Relaxed structures: P3221 SiO2(10-10) on Pnma GdAlO3(001)

3 cells of SiO2(10-10) on 2 of GdAlO3(001), with [0001] along [100]; the film is strained by +1.2% and −1.9% in the plane and +0.4% along its normal. The learned potential PET-MAD placed the film on the substrate, for up to three pairs of terminations. DFT then relaxed up to 6 Å on each side of the interface, with the rest of the substrate held and the rest of the film rigid, and the same atoms of each slab alone.

The strained slab of P3221 SiO2(10-10) alone (90 O and 45 Si atoms), relaxed in r2SCAN+rVV10:
135
Lattice="5.2782 0 0 0 14.8054 0 0 0 34.56" pbc="T T F"
O 0.543 13.692 6.618
O 1.032 8.284 6.918
O 1.341 2.959 7.316
Si 5.196 13.726 7.985
Si 0.115 8.588 8.073
Si 0.239 3.476 8.205
O 4.106 2.804 8.546
O 4.08 7.797 8.543
O 4.026 12.777 8.552
O 0.416 4.73 9.226
O 0.407 9.697 9.222
O 0.386 14.637 9.242
O 2.773 0.88 9.723
O 2.777 5.85 9.708
O 2.786 10.782 9.699
Si 3.417 2.338 9.929
Si 3.43 7.3 9.935
Si 3.417 12.242 9.946
Si 1.661 4.841 10.271
Si 1.654 9.787 10.261
Si 1.629 14.699 10.277
O 2.278 8.311 10.443
O 2.289 3.367 10.457
O 2.243 13.222 10.465
O 4.585 2.283 11.056
O 4.592 7.228 11.059
O 4.581 12.172 11.065
O 1.083 0.426 11.698
O 1.091 5.366 11.686
O 1.09 10.312 11.677
Si 5.163 1.362 12.245
Si 5.169 6.297 12.242
Si 5.166 11.237 12.241
O 3.984 0.414 12.807
O 3.99 5.349 12.806
O 3.991 10.282 12.805
O 0.463 2.301 13.419
O 0.463 7.237 13.419
O 0.463 12.172 13.419
O 2.81 3.325 13.981
O 2.81 8.26 13.981
O 2.81 13.195 13.981
Si 3.402 4.806 14.206
Si 3.402 9.741 14.206
Si 3.402 14.676 14.206
Si 1.648 2.339 14.518
Si 1.648 7.274 14.518
Si 1.648 12.209 14.518
O 2.242 0.858 14.745
O 2.242 5.793 14.745
O 2.242 10.728 14.745
O 4.585 4.768 15.306
O 4.585 9.703 15.306
O 4.585 14.639 15.306
O 1.067 2.886 15.917
O 1.067 7.821 15.917
O 1.067 12.757 15.917
Si 5.164 3.833 16.482
Si 5.164 8.768 16.482
Si 5.164 13.703 16.482
O 3.984 2.887 17.047
O 3.984 7.822 17.047
O 3.984 12.757 17.047
O 0.463 4.769 17.658
O 0.463 9.704 17.658
O 0.463 14.639 17.658
O 2.81 0.857 18.22
O 2.81 5.792 18.22
O 2.81 10.727 18.22
Si 3.402 2.338 18.445
Si 3.402 7.274 18.445
Si 3.402 12.209 18.445
Si 1.648 4.806 18.757
Si 1.648 9.741 18.757
Si 1.648 14.676 18.757
O 2.242 3.326 18.983
O 2.242 8.261 18.983
O 2.242 13.196 18.983
O 4.585 2.301 19.545
O 4.585 7.236 19.545
O 4.585 12.171 19.545
O 1.067 0.419 20.156
O 1.067 5.354 20.156
O 1.067 10.289 20.156
Si 5.164 1.365 20.72
Si 5.164 6.3 20.72
Si 5.164 11.235 20.72
O 3.984 0.419 21.286
O 3.984 5.355 21.286
O 3.984 10.29 21.286
O 0.463 2.301 21.897
O 0.463 7.237 21.897
O 0.463 12.172 21.897
O 2.81 3.325 22.459
O 2.81 8.26 22.459
O 2.81 13.195 22.459
Si 3.402 4.806 22.684
Si 3.402 9.741 22.684
Si 3.402 14.676 22.684
Si 1.639 2.335 22.997
Si 1.639 7.27 22.997
Si 1.639 12.205 22.997
O 2.251 0.86 23.242
O 2.251 5.795 23.242
O 2.251 10.73 23.242
O 4.627 4.805 23.749
O 4.627 9.74 23.749
O 4.627 14.675 23.749
O 0.989 2.834 24.384
O 0.989 7.769 24.384
O 0.989 12.705 24.384
Si 5.175 3.874 24.949
Si 5.175 8.809 24.949
Si 5.175 13.744 24.949
O 3.889 3.227 25.649
O 3.889 8.162 25.649
O 3.889 13.098 25.649
O 0.683 4.806 26.037
O 0.683 9.741 26.037
O 0.683 14.676 26.037
O 2.449 1.577 26.942
O 2.449 6.512 26.942
O 2.449 11.447 26.942
Si 1.875 0.144 27.016
Si 1.875 5.079 27.016
Si 1.875 10.014 27.016
Si 3.648 2.698 27.217
Si 3.648 7.634 27.217
Si 3.648 12.569 27.217
O 2.661 3.967 27.791
O 2.661 8.903 27.791
O 2.661 13.838 27.791
O 4.905 2.25 27.97
O 4.905 7.185 27.97
O 4.905 12.12 27.97
